Relaxed structures from a DFT study of one He atom in amorphous Si2N2O

They can include metastable forms, forms that only their symmetry keeps from distorting, and reference structures, such as a clean host or a free molecule. Many lattices were held, and may come from another functional. Learned potentials proposed many of the starting structures, and made any amorphous part.

A cell of the film with one added He (1 He, 44 N, 22 O and 44 Si atoms), relaxed in r2SCAN+rVV10:
111
Lattice="11.2643 -0.0167 0.0338 -0.0167 10.9049 0.0564 0.0338 0.0564 10.6655" pbc="T T T"
N 0.906 2.764 0.239
Si 6.056 7.442 0.169
N 2.363 8.039 0.314
Si 0.918 8.964 0.339
Si 8.78 5.946 0.447
Si 0.384 1.111 0.571
O 1.652 5.375 0.563
N 7.085 6.244 0.841
N 3.449 3.306 0.987
N 6.499 10.701 0.975
Si 4.979 9.829 1.091
N 1.244 10.53 1.081
Si 1.822 3.864 1.152
Si 6.522 4.698 1.208
Si 1.844 6.796 1.352
O 5.33 8.25 1.4
O 5.674 2.275 1.622
N 0.325 7.703 1.608
O 10.63 1.095 1.856
N 9.631 5.674 1.909
O 7.66 3.937 2.023
Si 6.688 1.049 2.073
O 5.127 4.848 2.143
O 8.218 1.541 2.171
N 3.99 10.63 2.181
Si 4.477 3.116 2.288
Si 2.316 10.434 2.475
O 1.386 3.975 2.74
N 2.872 6.466 2.725
Si 10.468 6.947 2.749
Si 9.433 0.709 2.854
O 8.798 10.108 2.887
Si 8.8 4.575 2.962
Si 4.422 5.976 3.299
O 2.174 9.007 3.292
O 9.149 7.686 3.387
N 6.029 0.73 3.543
N 10.046 3.626 3.528
O 2.381 0.687 3.555
Si 4.158 0.694 3.662
N 4.134 2.526 3.786
Si 0.294 4.413 3.885
Si 2.979 7.766 3.915
N 4.71 7.506 4.007
Si 8.434 8.989 4.02
N 0.067 6.181 4.129
O 7.863 5.13 4.176
N 9.858 1.011 4.501
N 4.935 4.988 4.566
N 6.803 9.15 4.649
He 0.549 10.169 4.819
Si 10.147 2.632 4.913
Si 6.255 10.785 4.999
Si 4.695 3.396 5.127
Si 6.568 5.065 5.156
N 4.491 10.817 5.237
Si 5.758 7.959 5.313
N 0.372 3.441 5.36
N 2.365 7.308 5.449
N 9.278 9.402 5.385
Si 0.733 6.83 5.68
N 6.324 3.407 5.765
Si 9.156 0.128 5.871
N 6.73 6.626 5.935
N 7.436 0.662 6.053
N 9.045 2.821 6.153
O 3.628 3.217 6.316
Si 7.433 2.349 6.54
N 4.615 8.498 6.545
Si 3.78 10.086 6.584
O 0.883 5.579 6.719
N 0.123 8.101 6.727
Si 9.845 8.823 6.841
O 2.14 9.987 6.831
Si 3.393 7.294 6.863
Si 0.624 4.002 6.965
O 8.897 5.346 7.1
N 3.887 5.75 7.326
Si 7.737 6.495 7.34
N 10.045 10.534 7.369
Si 9.168 3.781 7.548
O 4.273 0.172 7.71
Si 3.3 4.081 7.652
N 8.649 7.94 7.782
Si 1.291 8.91 7.809
N 1.792 3.384 8.078
N 7.736 3.04 8.191
N 10.687 3.615 8.205
N 2.634 7.961 8.288
N 6.694 5.688 8.486
Si 4.959 5.702 8.697
O 6.558 0.188 8.983
N 4.306 4.107 8.98
Si 10.442 10.633 9.031
Si 4.92 0.19 9.155
Si 0.533 2.772 9.194
Si 7.269 4.245 9.29
N 0.41 9.378 9.294
Si 8.656 8.368 9.457
N 11.15 1.147 9.597
Si 3.549 8.214 9.743
O 4.502 1.572 9.88
N 4.739 6.95 9.866
N 9.053 10.036 9.881
N 7.081 8.579 10.022
O 8.671 4.71 10.086
N 4.346 9.754 10.122
Si 7.351 10.28 10.206
Si 4.602 3.118 10.291
O 9.462 7.244 10.314
N 6.161 3.871 10.514

A cell of the film with one added He (1 He, 44 N, 22 O and 44 Si atoms), relaxed in r2SCAN+rVV10:
111
Lattice="11.2643 -0.0167 0.0338 -0.0167 10.9049 0.0564 0.0338 0.0564 10.6655" pbc="T T T"
Si 6.076 7.439 0.147
N 0.911 2.768 0.235
N 2.385 8.046 0.302
Si 0.94 8.971 0.328
Si 8.796 5.943 0.426
Si 0.399 1.102 0.545
O 1.679 5.384 0.524
N 7.102 6.24 0.819
N 3.457 3.303 0.978
N 6.519 10.699 0.954
Si 1.833 3.879 1.134
Si 5.004 9.819 1.074
N 1.274 10.536 1.082
Si 6.535 4.697 1.192
Si 1.862 6.797 1.331
O 5.357 8.242 1.385
O 5.679 2.264 1.609
N 0.34 7.703 1.583
O 10.578 1.044 1.765
N 9.646 5.678 1.89
O 7.673 3.941 2.008
Si 6.697 1.043 2.059
O 5.141 4.844 2.127
O 8.216 1.559 2.175
N 4.016 10.606 2.172
Si 4.484 3.105 2.279
Si 2.347 10.407 2.478
O 1.398 4.043 2.719
N 2.891 6.464 2.705
Si 10.481 6.956 2.728
Si 9.429 0.706 2.829
Si 8.812 4.582 2.944
O 8.779 10.113 2.875
Si 4.439 5.97 3.282
O 2.162 8.982 3.287
He 0.743 1.901 3.378
O 9.156 7.69 3.356
N 6.051 0.709 3.531
N 10.062 3.639 3.511
O 2.446 0.606 3.607
Si 4.197 0.663 3.663
N 4.147 2.506 3.775
Si 0.3 4.443 3.874
Si 2.991 7.752 3.905
N 4.724 7.5 3.995
Si 8.448 8.986 4.006
N 0.073 6.203 4.119
O 7.875 5.132 4.161
N 9.884 1.018 4.472
N 4.946 4.977 4.549
N 6.828 9.137 4.654
Si 10.159 2.644 4.896
Si 6.288 10.775 4.995
Si 4.707 3.384 5.112
Si 6.58 5.056 5.14
N 4.536 10.81 5.245
Si 5.771 7.95 5.304
N 0.376 3.468 5.351
N 2.382 7.296 5.439
N 9.323 9.407 5.352
N 6.339 3.396 5.747
Si 0.745 6.84 5.671
Si 9.192 0.131 5.844
N 6.739 6.614 5.923
N 7.469 0.656 6.036
N 9.062 2.818 6.139
O 3.643 3.21 6.305
Si 7.451 2.342 6.524
N 4.631 8.488 6.536
Si 3.799 10.079 6.574
O 0.886 5.595 6.719
N 0.143 8.111 6.713
Si 9.865 8.827 6.819
O 2.154 9.982 6.797
Si 3.407 7.288 6.853
Si 0.633 4.017 6.958
O 8.911 5.342 7.085
N 3.901 5.744 7.316
Si 7.751 6.491 7.323
N 10.065 10.536 7.349
Si 9.182 3.778 7.535
Si 3.316 4.077 7.639
O 4.269 0.166 7.708
N 8.664 7.942 7.754
Si 1.31 8.916 7.793
N 1.803 3.394 8.066
N 7.75 3.034 8.175
N 10.699 3.619 8.197
N 2.651 7.964 8.274
N 6.71 5.683 8.474
Si 4.975 5.696 8.685
O 6.571 0.187 8.962
N 4.321 4.1 8.968
Si 10.463 10.634 9.01
Si 4.934 0.188 9.144
Si 0.548 2.776 9.181
Si 7.284 4.238 9.277
N 0.432 9.384 9.281
Si 8.674 8.367 9.431
N 11.184 1.145 9.568
Si 3.567 8.213 9.728
N 4.756 6.947 9.85
O 4.513 1.567 9.873
N 9.071 10.036 9.855
N 7.099 8.577 9.999
O 8.687 4.702 10.071
N 4.369 9.748 10.108
Si 7.368 10.279 10.183
Si 4.615 3.114 10.282
O 9.476 7.238 10.285
N 6.176 3.863 10.502

A cell of the film with one added He (1 He, 44 N, 22 O and 44 Si atoms), relaxed in r2SCAN+rVV10:
111
Lattice="11.2643 -0.0167 0.0338 -0.0167 10.9049 0.0564 0.0338 0.0564 10.6655" pbc="T T T"
Si 6.056 7.449 0.202
N 0.902 2.778 0.268
N 2.366 8.059 0.344
Si 0.917 8.979 0.367
Si 8.781 5.949 0.477
Si 0.367 1.129 0.606
O 1.665 5.387 0.588
N 7.086 6.251 0.875
N 3.45 3.303 1.011
N 6.501 10.706 1.012
Si 4.976 9.838 1.123
N 1.23 10.545 1.114
Si 1.826 3.874 1.178
Si 6.522 4.706 1.241
Si 1.847 6.81 1.377
O 5.328 8.259 1.43
N 0.325 7.711 1.631
O 5.677 2.285 1.652
O 10.629 1.12 1.899
N 9.634 5.68 1.939
Si 6.688 1.059 2.107
O 7.66 3.946 2.056
O 8.217 1.552 2.219
O 5.122 4.857 2.169
N 3.976 10.632 2.211
Si 4.475 3.123 2.317
Si 2.299 10.444 2.513
O 1.39 3.99 2.767
N 2.87 6.485 2.753
Si 10.471 6.956 2.776
Si 9.436 0.721 2.895
O 8.799 10.12 2.921
Si 8.803 4.582 2.993
Si 4.42 5.99 3.327
O 2.146 9.024 3.346
O 9.15 7.696 3.41
O 2.372 0.696 3.593
N 6.021 0.736 3.571
N 10.051 3.635 3.558
Si 4.152 0.699 3.691
N 4.129 2.533 3.815
Si 0.297 4.426 3.913
Si 2.974 7.782 3.948
N 4.707 7.52 4.034
Si 8.44 8.997 4.05
O 7.866 5.138 4.207
N 0.069 6.193 4.157
N 9.882 1.016 4.538
N 4.933 4.998 4.593
N 6.81 9.157 4.683
Si 10.157 2.642 4.944
Si 6.256 10.791 5.025
Si 4.691 3.406 5.155
Si 6.568 5.072 5.183
Si 5.759 7.967 5.34
N 4.491 10.816 5.259
N 0.377 3.457 5.391
N 9.296 9.412 5.41
N 2.368 7.314 5.481
Si 0.735 6.844 5.71
N 6.322 3.414 5.789
Si 9.165 0.136 5.901
N 6.728 6.633 5.962
N 7.442 0.67 6.073
N 9.046 2.832 6.177
O 3.625 3.226 6.347
Si 7.434 2.357 6.562
N 4.62 8.499 6.574
Si 3.793 10.09 6.612
O 0.877 5.596 6.754
N 0.131 8.12 6.754
Si 3.395 7.301 6.894
Si 9.85 8.834 6.872
O 2.151 10.006 6.862
Si 0.622 4.018 6.997
O 8.894 5.358 7.123
N 3.884 5.756 7.36
Si 7.735 6.506 7.367
N 10.039 10.544 7.406
Si 9.163 3.793 7.57
O 4.334 0.166 7.724
Si 3.296 4.088 7.685
N 8.651 7.95 7.809
Si 1.296 8.927 7.837
N 1.785 3.396 8.111
N 7.733 3.051 8.213
N 10.68 3.635 8.232
N 2.638 7.975 8.318
N 6.694 5.698 8.516
Si 4.959 5.708 8.729
O 6.595 0.19 9.019
N 4.306 4.111 9.011
He 2.315 0.637 9.081
Si 10.436 10.645 9.068
Si 4.959 0.193 9.179
Si 0.513 2.79 9.228
Si 7.27 4.254 9.318
N 0.416 9.4 9.32
Si 8.661 8.368 9.488
N 11.104 1.174 9.64
Si 3.554 8.228 9.772
O 4.542 1.577 9.901
N 4.74 6.958 9.898
N 9.064 10.03 9.926
O 8.671 4.713 10.117
N 7.088 8.581 10.059
N 4.359 9.765 10.146
Si 4.611 3.122 10.319
O 9.467 7.24 10.338
Si 7.365 10.279 10.253
N 6.163 3.882 10.544

A cell of the film with one added He (1 He, 44 N, 22 O and 44 Si atoms), relaxed in r2SCAN+rVV10:
111
Lattice="10.8818 0.0427 0.0285 0.0427 10.5321 -0.1121 0.0285 -0.1121 10.9284" pbc="T T T"
Si 2.835 0.145 0.101
Si 0.701 2.416 0.305
N 9.23 5.299 0.278
Si 7.175 0.112 0.641
Si 8.874 3.577 0.58
Si 2.267 5.044 0.655
Si 5.19 6.097 0.76
He 4.676 2.438 1.246
N 6.849 6.479 1.307
N 4.695 7.678 1.338
N 3.882 5.096 1.373
O 6.746 9.429 1.441
Si 8.548 6.316 1.543
N 9.355 7.92 1.512
N 3.502 10.507 1.54
O 7.24 1.408 1.573
N 1.873 7.976 1.604
Si 3.43 8.734 1.809
N 0.862 2.487 1.924
O 1.266 5.421 1.89
Si 6.263 7.971 1.944
N 8.959 3.062 2.293
Si 1.438 6.792 2.744
Si 7.742 2.022 2.979
Si 10.57 2.905 3.012
O 0.082 9.726 2.968
Si 3.778 5.255 3.124
O 8.779 5.784 3.104
Si 10.037 8.442 3.062
Si 3.391 0.248 3.374
N 3.692 9.114 3.491
N 6.591 8 3.606
N 2.83 6.586 3.694
N 0.041 7.078 3.693
N 2.931 3.993 3.85
N 5.345 5.416 3.754
O 1.952 0.718 3.893
N 7.255 0.507 3.966
O 10.339 1.635 4.098
N 6.727 2.89 4.078
N 10.877 4.274 4.095
Si 0.435 0.303 4.223
O 8.952 8.87 4.184
Si 7.426 9.373 4.248
N 4.37 1.343 4.32
Si 9.971 5.731 4.25
Si 3.43 7.882 4.602
Si 6.052 1.446 4.749
Si 6.043 6.734 4.68
Si 6.052 4.273 4.824
Si 3.543 2.791 4.892
Si 1.501 4.245 4.889
N 6.913 5.545 5.619
N 4.794 7.43 5.563
N 2.043 2.847 5.724
O 6.841 9.304 5.749
N 0.472 10.292 5.777
N 4.867 3.473 5.878
O 1.281 5.48 6
N 9.54 5.861 6.014
N 2.654 8.433 6
O 9.179 1.216 6.458
O 8.035 3.494 6.531
N 6.334 1.314 6.623
Si 8.137 5.131 6.733
Si 1.284 9.057 6.691
Si 0.085 6.159 6.92
Si 4.093 8.18 6.899
Si 6.363 10.09 7.049
Si 10.617 0.823 7.109
Si 7.97 2.024 7.125
O 0.333 7.77 7.076
Si 5.051 2.543 7.306
Si 2.077 2.7 7.38
N 4.733 9.721 7.411
N 3.538 1.753 7.592
O 0.632 2.012 7.706
O 6.539 7.17 7.9
O 2.204 4.149 8.114
N 1.955 9.88 8.11
N 7.586 9.653 8.168
Si 3.467 0.166 8.293
O 3.946 7.262 8.254
N 8.017 5.114 8.521
N 10.253 -0.039 8.551
N 10.773 5.546 8.602
N 5.839 3.129 8.7
N 8.086 1.669 8.771
Si 7.393 8.159 8.934
Si 8.679 0.102 9.113
Si 5.326 7.042 9.051
Si 1.356 4.884 9.314
Si 0.758 10.094 9.391
Si 6.665 4.495 9.465
Si 9.274 5.801 9.524
N 8.771 7.478 9.696
O 3.849 0.508 9.838
Si 6.782 2.118 9.774
O 6.033 8.27 9.911
N 5.46 5.631 9.983
N 2.04 6.164 10.315
N 0.308 8.643 10.286
O 6.288 0.706 10.401
O 2.868 8.911 10.521
N 1.326 0.739 10.614
N 1.552 3.73 10.596
N 8.696 10.048 10.648
O 10.024 2.565 10.713
N 7.302 3.438 10.739
Si 1.693 7.776 10.83
Si 9.563 8.529 10.857

A cell of the film with one added He (1 He, 44 N, 22 O and 44 Si atoms), relaxed in r2SCAN+rVV10:
111
Lattice="10.8818 0.0427 0.0285 0.0427 10.5321 -0.1121 0.0285 -0.1121 10.9284" pbc="T T T"
Si 2.832 0.148 0.1
Si 0.698 2.411 0.307
N 9.228 5.299 0.278
Si 7.167 0.116 0.645
Si 8.872 3.576 0.58
Si 2.271 5.038 0.659
Si 5.191 6.092 0.76
N 6.849 6.477 1.307
N 4.692 7.671 1.338
N 3.89 5.079 1.374
O 6.741 9.429 1.442
Si 8.548 6.315 1.543
N 9.357 7.916 1.505
N 3.502 10.515 1.538
O 7.222 1.415 1.575
N 1.874 7.975 1.605
Si 3.432 8.737 1.801
N 0.858 2.475 1.927
O 1.273 5.418 1.894
Si 6.26 7.968 1.944
N 8.957 3.058 2.293
Si 1.442 6.792 2.746
Si 7.734 2.025 2.98
Si 10.567 2.896 3.014
Si 10.039 8.442 3.05
O 0.091 9.722 2.961
Si 3.781 5.251 3.125
O 8.78 5.784 3.104
Si 3.394 0.249 3.373
N 3.703 9.115 3.482
N 6.587 8 3.606
N 2.836 6.587 3.693
N 0.041 7.078 3.692
N 2.932 3.99 3.85
N 5.347 5.416 3.757
O 1.954 0.708 3.902
N 7.248 0.512 3.964
O 10.34 1.627 4.104
N 6.727 2.894 4.083
N 10.877 4.269 4.092
O 8.943 8.886 4.149
Si 0.436 0.294 4.224
Si 9.975 5.727 4.25
Si 7.417 9.379 4.241
N 4.37 1.344 4.321
Si 3.44 7.886 4.595
Si 6.046 6.733 4.68
Si 6.05 1.45 4.753
Si 6.053 4.275 4.829
Si 3.544 2.79 4.894
Si 1.501 4.236 4.885
N 6.919 5.545 5.62
N 4.799 7.431 5.562
N 2.043 2.839 5.721
O 6.84 9.317 5.747
N 0.462 10.273 5.777
N 4.865 3.476 5.881
O 1.291 5.468 5.997
N 9.553 5.851 6.017
N 2.664 8.446 5.988
O 9.168 1.202 6.46
O 8.042 3.491 6.531
He 9.068 8.492 6.532
N 6.33 1.318 6.626
Si 8.144 5.128 6.733
Si 1.294 9.049 6.692
Si 0.1 6.141 6.925
Si 4.095 8.181 6.896
Si 10.608 0.809 7.106
Si 7.967 2.023 7.128
O 0.387 7.741 7.101
Si 6.356 10.095 7.051
Si 5.047 2.545 7.308
Si 2.07 2.692 7.378
N 4.729 9.722 7.411
N 3.534 1.752 7.592
O 0.625 2.001 7.697
O 6.534 7.177 7.904
O 2.194 4.139 8.117
N 1.954 9.879 8.11
O 3.94 7.261 8.248
N 7.556 9.67 8.194
Si 3.464 0.165 8.293
N 10.286 10.482 8.438
N 8.014 5.116 8.52
N 10.771 5.535 8.607
N 5.836 3.13 8.7
N 8.087 1.675 8.775
Si 7.378 8.166 8.945
Si 8.671 0.106 9.12
Si 5.318 7.04 9.051
Si 1.353 4.877 9.321
Si 0.753 10.09 9.388
Si 6.663 4.496 9.464
Si 9.27 5.802 9.523
N 8.766 7.483 9.692
O 3.847 0.508 9.837
Si 6.777 2.121 9.777
O 6.018 8.264 9.92
N 5.456 5.629 9.982
N 2.041 6.159 10.318
N 0.307 8.64 10.286
O 6.281 0.71 10.404
O 2.869 8.91 10.527
N 1.321 0.736 10.611
N 1.553 3.725 10.602
O 10.022 2.564 10.714
N 7.299 3.441 10.74
N 8.692 10.05 10.654
Si 1.692 7.773 10.831
Si 9.56 8.53 10.854

A cell of the film with one added He (1 He, 44 N, 22 O and 44 Si atoms), relaxed in r2SCAN+rVV10:
111
Lattice="10.8818 0.0427 0.0285 0.0427 10.5321 -0.1121 0.0285 -0.1121 10.9284" pbc="T T T"
Si 2.835 0.145 0.103
Si 0.699 2.414 0.305
N 9.23 5.298 0.276
Si 7.167 0.11 0.638
Si 8.872 3.576 0.575
Si 2.269 5.038 0.656
Si 5.192 6.09 0.764
N 6.85 6.476 1.31
N 4.694 7.672 1.338
N 3.888 5.079 1.374
O 6.745 9.43 1.448
Si 8.548 6.314 1.543
N 9.356 7.918 1.511
N 3.507 10.506 1.54
O 7.229 1.41 1.568
N 1.873 7.972 1.605
Si 3.43 8.73 1.807
N 0.863 2.483 1.924
O 1.272 5.416 1.892
Si 6.262 7.968 1.947
N 8.962 3.056 2.286
Si 1.44 6.789 2.746
Si 7.744 2.016 2.972
Si 10.57 2.901 3.01
O 0.082 9.724 2.968
Si 3.778 5.248 3.125
O 8.78 5.78 3.103
Si 10.037 8.44 3.061
Si 3.393 0.239 3.372
N 3.691 9.106 3.49
N 6.584 7.998 3.61
N 2.831 6.581 3.697
N 0.041 7.075 3.692
N 2.93 3.987 3.848
N 5.343 5.416 3.757
O 1.954 0.712 3.894
N 7.255 0.506 3.965
O 10.34 1.632 4.097
N 6.737 2.891 4.066
N 10.877 4.271 4.094
Si 0.436 0.3 4.222
Si 9.972 5.728 4.249
O 8.949 8.866 4.179
Si 7.424 9.372 4.246
N 4.373 1.333 4.309
Si 3.43 7.878 4.607
Si 6.053 1.454 4.746
Si 6.039 6.733 4.687
Si 6.058 4.267 4.814
Si 3.543 2.777 4.881
Si 1.502 4.24 4.888
N 6.908 5.54 5.623
N 4.791 7.425 5.579
N 2.048 2.843 5.722
O 6.845 9.299 5.749
N 4.884 3.432 5.849
N 0.472 10.289 5.777
O 1.282 5.476 6
N 9.54 5.861 6.013
N 2.656 8.438 6.003
O 9.182 1.214 6.459
O 8.044 3.493 6.53
N 6.345 1.311 6.621
Si 8.137 5.13 6.731
Si 1.284 9.057 6.693
Si 0.086 6.157 6.919
Si 4.094 8.2 6.908
Si 6.371 10.093 7.045
Si 10.618 0.82 7.11
Si 7.975 2.025 7.125
O 0.337 7.768 7.077
Si 5.058 2.53 7.296
Si 2.077 2.698 7.379
He 4.458 5.231 7.443
N 4.739 9.741 7.402
N 3.539 1.755 7.593
O 0.633 2.01 7.704
O 6.521 7.183 7.913
O 2.194 4.146 8.115
N 1.957 9.883 8.111
N 7.593 9.656 8.165
Si 3.468 0.17 8.294
O 3.934 7.346 8.302
N 8.011 5.122 8.518
N 10.255 -0.039 8.553
N 10.77 5.545 8.601
N 5.837 3.133 8.691
N 8.088 1.673 8.772
Si 7.397 8.165 8.935
Si 8.681 0.106 9.115
Si 5.319 7.077 9.078
Si 1.35 4.882 9.317
Si 0.759 10.093 9.392
Si 6.657 4.504 9.461
Si 9.271 5.802 9.522
N 8.774 7.479 9.695
O 3.85 0.507 9.84
Si 6.779 2.123 9.77
O 6.053 8.29 9.932
N 5.455 5.646 9.985
N 2.039 6.16 10.317
N 0.308 8.643 10.287
O 6.286 0.708 10.394
O 2.867 8.911 10.528
N 1.326 0.737 10.616
N 1.551 3.727 10.596
N 8.692 10.047 10.649
O 10.023 2.564 10.71
N 7.297 3.444 10.735
Si 1.692 7.774 10.831
Si 9.563 8.53 10.857

A cell of the film with one added He (1 He, 44 N, 22 O and 44 Si atoms), relaxed in r2SCAN+rVV10:
111
Lattice="10.8818 0.0427 0.0285 0.0427 10.5321 -0.1121 0.0285 -0.1121 10.9284" pbc="T T T"
Si 2.832 0.15 0.105
Si 0.704 2.426 0.304
N 9.231 5.299 0.279
Si 7.155 0.105 0.627
Si 8.874 3.578 0.582
Si 2.268 5.04 0.655
Si 5.189 6.092 0.76
N 6.85 6.479 1.304
N 4.691 7.672 1.338
N 3.887 5.079 1.373
O 6.732 9.432 1.444
Si 8.548 6.317 1.545
N 9.359 7.924 1.516
N 3.506 10.513 1.542
O 7.251 1.404 1.557
N 1.872 7.971 1.606
He 9.826 0.585 1.675
Si 3.428 8.734 1.808
N 0.868 2.511 1.922
O 1.27 5.416 1.89
Si 6.259 7.968 1.942
N 8.959 3.067 2.295
Si 1.438 6.787 2.746
Si 7.735 2.027 2.968
Si 10.572 2.904 3.013
O 0.15 9.674 3.026
Si 3.778 5.251 3.124
O 8.774 5.78 3.105
Si 10.049 8.432 3.073
Si 3.396 0.251 3.375
N 3.689 9.115 3.49
N 6.594 7.998 3.602
N 2.832 6.585 3.693
N 0.038 7.057 3.696
N 5.344 5.418 3.752
O 1.963 0.736 3.899
N 2.929 3.993 3.854
N 7.253 0.513 3.955
O 10.344 1.614 4.079
N 6.724 2.894 4.071
N 10.872 4.263 4.105
Si 0.455 0.298 4.241
O 8.954 8.886 4.173
Si 7.424 9.377 4.235
N 4.374 1.344 4.322
Si 9.965 5.719 4.252
Si 3.428 7.883 4.602
Si 6.055 1.449 4.745
Si 6.042 6.736 4.678
Si 6.051 4.275 4.822
Si 3.542 2.789 4.894
Si 1.5 4.243 4.894
N 6.911 5.547 5.617
N 4.794 7.433 5.562
N 2.043 2.846 5.729
O 6.828 9.312 5.731
N 0.483 10.304 5.795
N 4.867 3.475 5.877
O 1.28 5.481 6
N 9.537 5.859 6.016
N 2.652 8.433 6.002
O 9.191 1.231 6.461
O 8.026 3.495 6.528
N 6.336 1.315 6.618
Si 8.133 5.131 6.732
Si 1.285 9.058 6.7
Si 0.083 6.159 6.918
Si 4.092 8.181 6.899
Si 6.358 10.091 7.037
Si 10.624 0.834 7.121
Si 7.969 2.026 7.124
O 0.33 7.772 7.076
Si 5.053 2.545 7.304
Si 2.083 2.706 7.386
N 4.731 9.723 7.411
N 3.541 1.754 7.594
O 0.64 2.02 7.724
O 6.539 7.166 7.901
O 2.215 4.159 8.112
N 7.587 9.646 8.143
N 1.956 9.878 8.119
Si 3.466 0.167 8.295
O 3.946 7.265 8.255
N 8.017 5.109 8.52
N 10.252 -0.034 8.556
N 10.775 5.545 8.6
N 5.838 3.131 8.698
N 8.079 1.664 8.769
Si 7.395 8.16 8.929
Si 8.669 0.094 9.099
Si 5.327 7.044 9.051
Si 1.36 4.89 9.311
Si 0.755 10.096 9.397
Si 6.664 4.496 9.464
Si 9.274 5.795 9.521
N 8.771 7.469 9.69
O 3.843 0.512 9.84
Si 6.777 2.119 9.773
O 6.035 8.274 9.907
N 5.46 5.632 9.983
N 2.04 6.166 10.317
N 0.302 8.646 10.291
O 6.27 0.71 10.394
O 2.865 8.914 10.53
N 1.32 0.74 10.624
N 1.555 3.732 10.587
N 8.657 10.016 10.617
O 10.023 2.562 10.717
N 7.302 3.438 10.737
Si 1.689 7.777 10.834
Si 9.554 8.521 10.85

A cell of the film with one added He (1 He, 44 N, 22 O and 44 Si atoms), relaxed in r2SCAN+rVV10:
111
Lattice="10.8818 0.0427 0.0285 0.0427 10.5321 -0.1121 0.0285 -0.1121 10.9284" pbc="T T T"
Si 2.802 0.145 0.073
Si 0.668 2.415 0.278
N 9.197 5.298 0.251
Si 7.143 0.11 0.613
Si 8.841 3.576 0.552
Si 2.234 5.043 0.628
Si 5.157 6.096 0.733
He 4.667 2.443 1.287
N 3.849 5.094 1.345
N 6.817 6.477 1.28
N 4.662 7.677 1.311
O 6.714 9.428 1.413
O 7.211 1.407 1.546
Si 8.515 6.316 1.516
N 9.323 7.919 1.484
N 3.469 10.506 1.513
N 1.841 7.975 1.576
Si 3.398 8.733 1.781
N 0.829 2.486 1.897
O 1.233 5.42 1.862
Si 6.23 7.97 1.917
N 8.927 3.062 2.266
Si 1.406 6.791 2.716
O 0.049 9.726 2.94
Si 7.71 2.021 2.953
Si 10.537 2.904 2.985
Si 10.004 8.442 3.034
Si 3.746 5.253 3.096
O 8.747 5.784 3.076
Si 3.359 0.247 3.346
N 3.659 9.113 3.463
N 6.558 7.999 3.579
N 5.312 5.415 3.726
N 2.798 6.585 3.667
N 10.89 7.12 3.694
N 2.898 3.991 3.821
N 7.222 0.506 3.939
O 1.919 0.717 3.866
N 6.694 2.889 4.05
O 10.306 1.634 4.071
N 10.845 4.274 4.067
Si 0.402 0.303 4.195
Si 9.938 5.73 4.223
O 8.919 8.869 4.156
Si 7.393 9.371 4.221
N 4.337 1.341 4.292
Si 3.397 7.881 4.574
Si 6.019 1.444 4.721
Si 6.01 6.733 4.652
Si 6.02 4.272 4.797
Si 3.51 2.79 4.864
Si 1.469 4.245 4.861
N 4.762 7.429 5.536
N 6.88 5.544 5.591
N 2.011 2.846 5.696
O 6.808 9.303 5.721
N 0.439 10.291 5.749
N 4.834 3.472 5.85
O 1.249 5.479 5.972
N 9.508 5.86 5.987
N 2.621 8.432 5.973
O 9.146 1.215 6.431
O 8.002 3.493 6.503
N 6.301 1.312 6.595
Si 8.104 5.13 6.705
Si 1.251 9.056 6.664
Si 0.053 6.158 6.892
Si 4.06 8.179 6.872
O 0.301 7.769 7.048
Si 6.33 10.089 7.021
Si 10.584 0.821 7.081
Si 7.937 2.023 7.097
Si 5.018 2.543 7.278
Si 2.044 2.699 7.352
N 4.7 9.72 7.385
N 3.505 1.752 7.564
O 0.599 2.011 7.677
O 6.506 7.168 7.873
O 2.171 4.148 8.086
N 7.553 9.652 8.14
N 1.923 9.879 8.083
O 3.913 7.261 8.227
Si 3.434 0.165 8.266
N 10.22 -0.04 8.523
N 7.984 5.113 8.493
N 10.74 5.545 8.574
N 8.053 1.668 8.743
N 5.806 3.128 8.672
Si 7.36 8.158 8.906
Si 5.294 7.041 9.024
Si 8.646 0.101 9.085
Si 1.323 4.883 9.287
Si 6.632 4.494 9.438
Si 0.725 10.093 9.363
Si 9.241 5.8 9.496
Si 6.749 2.117 9.746
N 8.739 7.477 9.668
O 3.817 0.508 9.811
O 6 8.269 9.883
N 5.427 5.63 9.956
N 2.007 6.163 10.287
N 0.275 8.642 10.258
O 6.255 0.705 10.374
O 2.836 8.91 10.494
N 1.293 0.738 10.587
N 1.52 3.729 10.568
N 8.663 10.046 10.619
O 9.991 2.563 10.686
N 7.269 3.437 10.711
Si 1.66 7.775 10.802
Si 9.531 8.528 10.829
